Relaxed surfaces of Li6Mn2ON2S (P4bm)

Miller indices refer to the conventional cell with roughly a = 5.0 Å, c = 10.3 Å. A slab's termination, or an adsorbate's site, needn't be the most stable one. Unless it was free, the lattice is the bulk crystal's, which may come from another functional.

A (001) slab (24 Li, 8 Mn, 8 N, 4 O and 4 S atoms, net moment 0.8 μB), relaxed in r2SCAN with the first 24 atoms held:
48
Lattice="7.1595 0 0 0 7.1595 0 0 0 24.5674" pbc="T T F"
N 0 0 10.799
N 3.58 0 10.799
N 0 3.58 10.799
N 3.58 3.58 10.799
Li 1.79 0.148 12.149
Li 3.728 1.79 12.149
Li 7.011 1.79 12.149
Li 1.79 3.431 12.149
Li 5.37 3.728 12.149
Li 0.148 5.37 12.149
Li 3.431 5.37 12.149
Li 5.37 7.011 12.149
O 1.79 1.79 13.235
O 5.37 1.79 13.235
O 1.79 5.37 13.235
O 5.37 5.37 13.235
Li 5.37 0.416 14.489
Li 0.416 1.79 14.489
Li 3.164 1.79 14.489
Li 5.37 3.164 14.489
Li 1.79 3.996 14.489
Li 3.996 5.37 14.489
Li 6.744 5.37 14.489
Li 1.79 6.744 14.489
Li 3.343 1.792 7.395
Li 5.842 3.583 7.396
Li 3.342 5.372 7.394
Li 5.842 7.156 7.396
N 5.28 1.79 8.53
N 5.284 5.37 8.527
N 1.887 1.79 8.728
N 1.892 5.37 8.731
Mn 7.157 1.79 9.54
Mn 7.144 5.37 9.539
Mn 1.798 3.585 9.555
Mn 1.798 7.155 9.555
Mn 5.357 0.014 9.733
Mn 5.357 3.566 9.733
Mn 3.595 1.79 9.778
Mn 3.619 5.37 9.775
S 0 0 16.047
S 3.58 0 16.047
S 0 3.58 16.047
S 3.579 3.58 16.048
Li 1.79 1.789 16.727
Li 5.369 1.79 16.726
Li 1.789 5.37 16.727
Li 5.37 5.37 16.726

A (100) slab (36 Li, 12 Mn, 12 N, 6 O and 6 S atoms), relaxed in r2SCAN with the first 32 atoms held:
72
Lattice="5.0625 0 0 0 10.2874 0 0 0 30.0558" pbc="T T F"
Li 4.091 0.044 12.203
Li 1.011 2.983 12.242
Li 1.161 7.992 12.392
Mn 1.281 5.502 12.512
Mn 3.812 5.502 12.482
Li 3.692 7.992 12.602
Li 1.56 0.044 12.791
Li 3.542 2.983 12.752
S 0 1.498 13.762
N 2.531 4.386 13.762
N 0 6.643 13.762
O 2.531 9.078 13.762
Li 3.503 0.044 14.734
Li 1.521 2.983 14.773
Li 1.371 7.992 14.923
Mn 1.251 5.502 15.043
Mn 3.782 5.502 15.013
Li 3.902 7.992 15.133
Li 0.972 0.044 15.322
Li 4.052 2.983 15.283
S 2.531 1.498 16.294
N 0 4.386 16.294
N 2.531 6.643 16.294
O 0 9.078 16.294
Li 4.091 0.044 17.265
Li 1.011 2.983 17.304
Mn 3.812 5.502 17.544
Li 1.161 7.992 17.454
Mn 1.281 5.502 17.574
Li 3.692 7.992 17.664
Li 3.542 2.983 17.814
Li 1.56 0.044 17.853
Li 4.256 3.216 7.585
Mn 1.779 4.784 7.758
Li 2.304 0.133 7.958
Li 1.96 7.67 8.038
S 0.035 1.109 8.305
N 3.183 4.157 9.009
N 1.089 6.208 8.984
O 2.449 8.986 9.158
Li 1.683 2.658 9.313
Mn 4.773 5.058 9.617
Li 3.817 10.075 9.821
Li 4.159 2.681 10.09
Li 1.161 10.093 10.089
Mn 2.313 5.463 10.18
Li 1.2 7.832 10.169
Li 3.631 7.897 10.252
S 2.524 1.447 11.177
O 4.991 8.997 11.216
N 0.017 4.391 11.362
N 2.506 6.748 11.561
N 5.037 6.747 18.495
N 2.548 4.391 18.693
O 2.46 8.996 18.84
S 5.054 1.447 18.879
Li 1.099 7.896 19.803
Mn 4.845 5.461 19.876
Li 3.731 7.83 19.886
Li 1.627 2.68 19.966
Li 3.692 10.092 19.966
Li 1.286 10.074 20.234
Mn 2.243 5.056 20.439
Li 4.215 2.657 20.743
O 4.98 8.985 20.897
N 0.652 4.154 21.046
N 3.621 6.206 21.072
S 2.566 1.107 21.751
Li 4.493 7.669 22.018
Li 4.834 0.131 22.097
Mn 4.312 4.783 22.298
Li 1.725 3.214 22.47

A (001) slab (12 Li, 4 Mn, 4 N, 2 O and 2 S atoms, net moment 2 μB), relaxed in r2SCAN with the first 10 atoms held:
24
Lattice="5.0625 0 0 0 5.0625 0 0 0 23.2179" pbc="T T F"
Li 1.56 0.972 9.48
Li 4.091 1.56 9.48
Li 0.972 3.503 9.48
Li 3.503 4.091 9.48
S 0 0 10.933
S 2.531 2.531 10.933
Li 3.542 1.011 12.419
Li 1.011 1.521 12.419
Li 4.052 3.542 12.419
Li 1.521 4.052 12.419
Li 3.701 1.17 7.189
Li 1.17 1.361 7.19
Li 3.893 3.701 7.19
Li 1.362 3.893 7.189
O 2.531 0 8.206
O 0 2.531 8.206
N 2.531 0 13.829
N 0 2.531 13.829
Mn 1.273 1.258 14.926
Mn 3.804 1.273 14.925
Mn 1.258 3.789 14.925
Mn 3.79 3.804 14.926
N 0 0 15.593
N 2.531 2.531 15.593

A (112) slab (48 Li, 16 Mn, 16 N, 8 O and 8 S atoms), relaxed in r2SCAN with the first 45 atoms held:
96
Lattice="7.1595 0 0 0 12.5336 0 0 0 25.4107" pbc="T T F"
Mn 1.79 2.483 10.581
Mn 5.37 2.459 10.616
Li 0.148 5.537 10.552
Li 3.431 5.537 10.552
Li 3.94 11.915 10.629
Li 6.799 11.915 10.629
O 1.79 6.429 11.172
O 5.37 6.429 11.172
S 0 9.673 11.25
S 3.58 9.673 11.25
N 0 3.407 11.25
N 3.58 3.407 11.25
N 1.79 0.533 11.431
N 5.37 0.533 11.431
Li 1.79 11.098 11.802
Li 5.37 4.6 11.899
Li 3.996 7.458 11.889
Li 6.744 7.458 11.889
Mn 0.021 1.448 12.068
Mn 3.558 1.448 12.068
Li 1.79 4.43 12.143
Li 5.37 10.686 12.394
Li 1.79 6.673 13.016
Mn 5.37 0.438 13.519
Li 3.728 3.493 13.49
Li 7.011 3.493 13.49
Mn 1.79 0.414 13.554
Li 0.361 9.87 13.567
Li 3.219 9.87 13.567
Li 5.37 6.198 13.699
O 1.79 4.384 14.111
O 5.37 4.384 14.111
N 0 1.362 14.189
N 3.58 1.362 14.189
S 0 7.628 14.188
S 3.58 7.628 14.188
N 1.79 11.021 14.369
N 5.37 11.021 14.369
Li 5.37 9.054 14.741
Li 1.79 2.555 14.838
Li 0.416 5.413 14.827
Li 3.164 5.413 14.827
Mn 3.601 11.937 15.006
Mn 7.138 11.937 15.006
Li 5.37 2.385 15.081
Li 0.401 1.502 7.544
Li 1.835 10.3 7.456
Li 3.384 1.566 7.619
Li 5.392 10.201 7.703
Mn 1.786 4.574 7.819
Mn 5.357 4.564 7.782
Li 6.945 7.311 7.76
Li 3.688 7.352 7.784
S 0.041 11.708 8.074
S 3.606 11.726 8.093
N 3.575 5.406 8.429
N 7.146 5.387 8.417
O 5.353 8.37 8.376
O 1.833 8.475 8.448
N 1.808 2.592 8.491
N 5.339 2.615 8.506
Li 5.417 0.585 8.677
Li 0.28 9.437 8.962
Li 3.393 9.432 8.961
Mn 7.133 3.44 9.129
Li 1.782 6.654 9.123
Mn 3.59 3.482 9.161
Li 1.813 0.188 9.328
Li 5.339 6.497 9.3
Li 5.379 8.667 10.189
Li 1.802 8.3 10.626
Li 1.785 8.696 15.314
Li 5.311 4.636 16.027
Li 3.515 1.499 16.222
Li 0.193 1.576 16.372
Li 3.897 7.717 16.473
Li 6.797 7.743 16.475
Mn 5.366 10.899 16.469
Mn 1.781 10.972 16.47
O 1.946 2.325 16.928
Li 1.671 4.169 16.875
O 5.254 2.382 16.993
N 3.594 11.849 17.057
N 7.143 11.861 17.057
N 5.355 8.974 17.268
N 1.777 9.064 17.274
S 3.549 5.551 17.388
S 7.078 5.591 17.391
Li 5.353 0.559 17.58
Li 3.615 3.155 17.64
Li 1.927 0.583 17.717
Mn 3.564 9.857 17.816
Mn 7.156 9.87 17.823
Li 1.765 7.121 17.886
Li 6.293 3.485 17.985
Li 5.32 7.026 18.248
